Relaxed point defects in CoNiSi4 (R-3m)

Each is one defect in a periodic cell, named by the atoms that it adds and removes. Nearby atoms may have rearranged, and its site needn't be the most stable one. Unless it was free, the lattice is the bulk crystal's, which may come from another functional.

Ir in place of one Co atom (Co10IrNi11Si44), relaxed in r2SCAN:
66
Lattice="-7.5443 -2.1778 6.1576 -1.8861 -7.6224 -6.1576 7.5443 -6.5335 0" pbc="T T T"
Si 0.087 -8.768 -5.378
Si 0.001 -10.896 -3.88
Si 3.769 -10.883 -3.884
Si 1.892 -7.622 -3.876
Si -1.884 -7.626 -3.762
Ni 1.892 -11.976 -3.084
Ni -3.79 -8.724 -3.053
Ni 3.777 -8.71 -3.076
Ni -1.886 -5.425 -3.058
Ni 0.02 -8.726 -3.049
Si 0.002 -13.058 -2.281
Si -5.664 -9.809 -2.263
Si -1.885 -9.805 -2.268
Si 1.899 -9.806 -2.26
Si 5.655 -9.795 -2.263
Si -3.776 -6.532 -2.275
Si 0.002 -6.533 -2.271
Si -7.454 -8.657 -0.775
Si -0.002 -2.286 -0.768
Si -5.663 -11.973 -0.738
Si -1.883 -11.968 -0.743
Si 1.894 -11.965 -0.742
Si -3.766 -8.713 -0.725
Si 0.01 -8.714 -0.721
Si 3.771 -8.716 -0.739
Si -1.894 -5.453 -0.728
Si 1.876 -5.455 -0.741
Co -3.784 -13.038 -0.002
Co 0.016 -13.041 -0.013
Co -5.637 -9.799 0.012
Co -1.877 -9.797 0.002
Co 1.896 -9.797 0.011
Co -3.782 -6.537 -0.011
Co -0.009 -6.537 -0.002
Co 3.751 -6.535 -0.012
Co -1.902 -3.293 0.013
Co 1.897 -3.296 0.002
Ir 0 0 0
Si -3.763 -10.878 0.741
Si 0.008 -10.881 0.728
Si -5.657 -7.618 0.739
Si -1.896 -7.62 0.721
Si 1.88 -7.621 0.725
Si -3.78 -4.369 0.742
Si -0.003 -4.366 0.743
Si 3.777 -4.361 0.738
Si -1.884 -14.048 0.768
Si 5.568 -7.677 0.775
Si -1.888 -9.801 2.271
Si 1.89 -9.802 2.275
Si -7.541 -6.539 2.263
Si -3.785 -6.528 2.26
Si -0.001 -6.529 2.268
Si 3.778 -6.525 2.263
Si -1.888 -3.276 2.281
Ni -1.906 -7.608 3.049
Ni 0 -10.909 3.058
Ni -5.663 -7.623 3.076
Ni 1.903 -7.61 3.053
Ni -3.778 -4.358 3.084
Ni 0 -4.356 3.079
Si -0.002 -8.708 3.762
Si -3.778 -8.712 3.876
Si -5.655 -5.451 3.884
Si -1.887 -5.437 3.88
Si -1.973 -7.566 5.378

Ir in place of one Ni atom (Co11IrNi10Si44), relaxed in r2SCAN:
66
Lattice="-7.5443 -2.1778 6.1576 -1.8861 -7.6224 -6.1576 7.5443 -6.5335 0" pbc="T T T"
Co -1.867 -7.636 -6.114
Si 0.017 -8.716 -5.413
Si 0.007 -10.873 -3.892
Si 3.754 -10.902 -3.869
Si -1.871 -7.625 -3.861
Si 1.902 -7.621 -3.884
Ni 1.861 -11.988 -3.084
Ni -1.87 -11.944 -3.093
Ni -3.754 -8.713 -3.076
Ni 0.025 -8.702 -3.073
Ni 3.756 -8.745 -3.065
Ni -1.904 -5.443 -3.081
Si -0.016 -13.068 -2.274
Si -5.647 -9.783 -2.268
Si -1.868 -9.788 -2.288
Si 1.879 -9.816 -2.265
Si 5.657 -9.801 -2.272
Si -3.787 -6.531 -2.297
Si -0.009 -6.525 -2.294
Si 3.703 -6.577 -2.235
Si 1.9 -5.441 -0.75
Si -5.656 -11.974 -0.737
Si -1.891 -11.99 -0.748
Si 1.869 -11.973 -0.745
Si -7.545 -8.715 -0.727
Si -3.766 -8.712 -0.738
Si 0.005 -8.71 -0.736
Si 3.771 -8.712 -0.726
Si -1.887 -5.441 -0.741
Si 0.003 -2.178 -0.732
Co -0.009 -13.071 -0.002
Co -3.777 -13.049 0.033
Co -5.65 -9.797 0.002
Co -1.881 -9.819 -0.033
Co 1.881 -9.801 0.008
Co -3.791 -6.52 -0.044
Co 0.017 -6.521 -0.04
Co 3.756 -6.546 0.04
Co -1.886 -3.267 0
Co 1.891 -3.266 -0.008
Si -1.892 -14.156 0.738
Si -3.767 -10.877 0.748
Si -0.002 -10.893 0.737
Si -5.657 -7.619 0.727
Si -1.888 -7.617 0.653
Si 5.659 -7.626 0.741
Si -3.775 -4.356 0.732
Si 0.001 -4.355 0.726
Si 3.767 -4.357 0.736
Si 1.872 -7.626 0.75
Si -1.885 -9.886 2.244
Si -3.839 -6.486 2.232
Si 0.069 -6.49 2.235
Si 1.87 -9.787 2.279
Si -7.556 -6.55 2.268
Si 3.781 -6.542 2.294
Si -1.884 -3.266 2.272
Ni 0.018 -10.929 3.082
Ni -5.68 -7.627 3.064
Ir -1.886 -7.622 3.079
Ni 1.908 -7.618 3.094
Ni -3.79 -4.316 3.076
Si 0.067 -8.759 3.926
Si -5.642 -5.458 3.879
Si -1.887 -5.359 3.914
Si -1.884 -7.628 5.505

Ir in place of one Si atom (Co11IrNi11Si43), relaxed in r2SCAN:
66
Lattice="-7.5443 -2.1778 6.1576 -1.8861 -7.6224 -6.1576 7.5443 -6.5335 0" pbc="T T T"
Si -0.032 -8.707 -5.373
Si 0.028 -10.938 -3.878
Si 3.757 -10.844 -3.881
Si 1.919 -7.621 -3.871
Ir -1.888 -7.627 -3.825
Ni 1.922 -12.002 -3.08
Ni 3.801 -8.678 -3.068
Ni -3.904 -8.801 -3.032
Ni 0.126 -8.802 -3.035
Ni -1.885 -5.29 -3.043
Si 0.01 -13.065 -2.28
Si 1.948 -9.827 -2.261
Si -1.889 -9.748 -2.315
Si -3.708 -6.578 -2.317
Si -0.06 -6.572 -2.323
Si 5.674 -9.742 -2.249
Si -7.545 -8.707 -0.767
Si 0.005 -2.176 -0.763
Si -5.671 -11.987 -0.72
Si -1.887 -11.981 -0.74
Si 1.897 -11.992 -0.741
Si -3.798 -8.732 -0.706
Si 0.026 -8.731 -0.71
Si 3.791 -8.698 -0.719
Si -1.884 -5.414 -0.714
Si 1.88 -5.446 -0.746
Co -3.775 -13.068 0.008
Co 0 -13.076 -0.005
Co -5.687 -9.809 0.019
Co -1.884 -9.8 -0.017
Co 1.916 -9.811 0.008
Co -3.762 -6.542 -0.019
Co -0.004 -6.542 -0.026
Co 3.781 -6.517 -0.003
Co 1.871 -3.267 0.009
Co -1.87 -3.245 0.027
Si -3.774 -10.884 0.737
Si 0.011 -10.892 0.723
Si -5.657 -7.622 0.725
Si -1.886 -7.624 0.723
Si 1.89 -7.617 0.722
Si -3.757 -4.366 0.743
Si 0 -4.37 0.733
Si 3.765 -4.351 0.733
Si -1.887 -14.17 0.775
Si 5.673 -7.601 0.785
Si -1.874 -9.782 2.256
Si 1.896 -9.798 2.27
Si -7.526 -6.491 2.265
Si -3.793 -6.546 2.257
Si -0.013 -6.529 2.251
Si 3.737 -6.54 2.271
Si -1.907 -3.314 2.29
Ni 0.013 -10.862 3.062
Ni -5.685 -7.625 3.071
Ni -1.903 -7.605 3.057
Ni 1.861 -7.616 3.057
Ni -3.791 -4.386 3.092
Ni 0.006 -4.357 3.076
Si -3.784 -8.69 3.878
Si -0.013 -8.695 3.856
Si -5.673 -5.454 3.888
Si -1.886 -5.439 3.888
Si -3.83 -2.209 3.903
Si -1.896 -7.608 5.386
Co -0.006 -8.702 6.079
